Relaxed surfaces of MgCuPd4Li4 (Cmmm)

Miller indices refer to the conventional cell with roughly a = 4.2 Å, b = 15.9 Å, c = 4.2 Å. A slab's termination, or an adsorbate's site, needn't be the most stable one. Unless it was free, the lattice is the bulk crystal's, which may come from another functional.

A (010) slab (1 Cu, 4 Li, 1 Mg and 4 Pd atoms), relaxed in RPBE:
10
Lattice="4.3939 0 0 0 4.3882 0 0 0 20.4094" pbc="T T F"
Li 0 0 7.122
Li 2.197 2.194 7.197
Pd 2.197 0 8.615
Pd 0 2.194 8.615
Mg 0 0 10.205
Cu 2.197 2.194 10.205
Pd 2.197 0 11.795
Pd 0 2.194 11.795
Li 2.197 2.194 13.212
Li 0 0 13.287

A (010) slab with H added as an adsorbate (2 Cu, 1 H, 8 Li, 2 Mg and 8 Pd atoms), relaxed in RPBE with the first 12 atoms held:
21
Lattice="4.3939 4.3882 0 -4.3939 4.3882 0 0 0 20.4094" pbc="T T F"
Li 0 0 5.872
Li -2.197 2.194 5.947
Li 2.197 2.194 5.947
Li 0 4.388 5.872
Pd 0 2.194 7.365
Pd -2.197 4.388 7.365
Pd 2.197 4.388 7.365
Pd 0 6.582 7.365
Mg 0 0 8.955
Cu -2.197 2.194 8.955
Cu 2.197 2.194 8.955
Mg 0 4.388 8.955
Pd -2.197 4.388 10.506
Pd 2.197 4.388 10.506
Pd 0 2.194 10.613
Pd 0 6.582 10.564
Li 0 0.028 12.047
Li -2.168 2.194 11.976
Li 2.168 2.194 11.976
Li 0 4.36 12.047
H 0 2.194 12.337

A (010) slab with H added as an adsorbate (2 Cu, 1 H, 8 Li, 2 Mg and 8 Pd atoms), relaxed in RPBE with the first 12 atoms held:
21
Lattice="4.3939 4.3882 0 -4.3939 4.3882 0 0 0 20.4094" pbc="T T F"
Li 0 0 5.872
Li -2.197 2.194 5.947
Li 2.197 2.194 5.947
Li 0 4.388 5.872
Pd 0 2.194 7.365
Pd -2.197 4.388 7.365
Pd 2.197 4.388 7.365
Pd 0 6.582 7.365
Mg 0 0 8.955
Cu -2.197 2.194 8.955
Cu 2.197 2.194 8.955
Mg 0 4.388 8.955
Pd 2.222 4.367 10.542
Pd -0.02 6.606 10.543
Pd 0.04 2.205 10.625
Pd -2.186 4.427 10.624
H -1.077 3.312 11.461
Li 2.112 6.497 11.976
Li -2.164 6.614 12.038
Li 4.383 4.376 12.076
Li 0.119 4.505 12.089

A (010) slab with CO added as an adsorbate (1 C, 2 Cu, 8 Li, 2 Mg, 1 O and 8 Pd atoms), relaxed in RPBE with the first 12 atoms held:
22
Lattice="4.3939 4.3882 0 -4.3939 4.3882 0 0 0 20.4094" pbc="T T F"
Li 0 0 5.872
Li -2.197 2.194 5.947
Li 2.197 2.194 5.947
Li 0 4.388 5.872
Pd 0 2.194 7.365
Pd -2.197 4.388 7.365
Pd 2.197 4.388 7.365
Pd 0 6.582 7.365
Mg 0 0 8.955
Cu -2.197 2.194 8.955
Cu 2.197 2.194 8.955
Mg 0 4.388 8.955
Pd -0.005 2.226 10.509
Pd 2.196 4.389 10.548
Pd -0.006 6.551 10.508
Pd -2.129 4.388 10.721
Li 2.201 2.296 11.977
Li 2.2 6.482 11.975
Li -4.388 4.388 12.078
Li 0.105 4.39 12.218
C -2.236 4.39 12.7
O -1.437 4.401 13.619

A (010) slab with CO added as an adsorbate (1 C, 2 Cu, 8 Li, 2 Mg, 1 O and 8 Pd atoms), relaxed in RPBE with the first 12 atoms held:
22
Lattice="4.3939 4.3882 0 -4.3939 4.3882 0 0 0 20.4094" pbc="T T F"
Li 0 0 5.872
Li -2.197 2.194 5.947
Li 2.197 2.194 5.947
Li 0 4.388 5.872
Pd 0 2.194 7.365
Pd -2.197 4.388 7.365
Pd 2.197 4.388 7.365
Pd 0 6.582 7.365
Mg 0 0 8.955
Cu -2.197 2.194 8.955
Cu 2.197 2.194 8.955
Mg 0 4.388 8.955
Pd 0 2.194 10.508
Pd 2.197 4.388 10.515
Pd 0 6.582 10.508
Pd -2.197 4.388 10.867
Li 2.197 2.302 11.977
Li 2.197 6.475 11.977
Li 0.138 4.388 12.062
Li 4.255 4.388 12.062
C -2.197 4.388 12.798
O -2.197 4.388 13.99
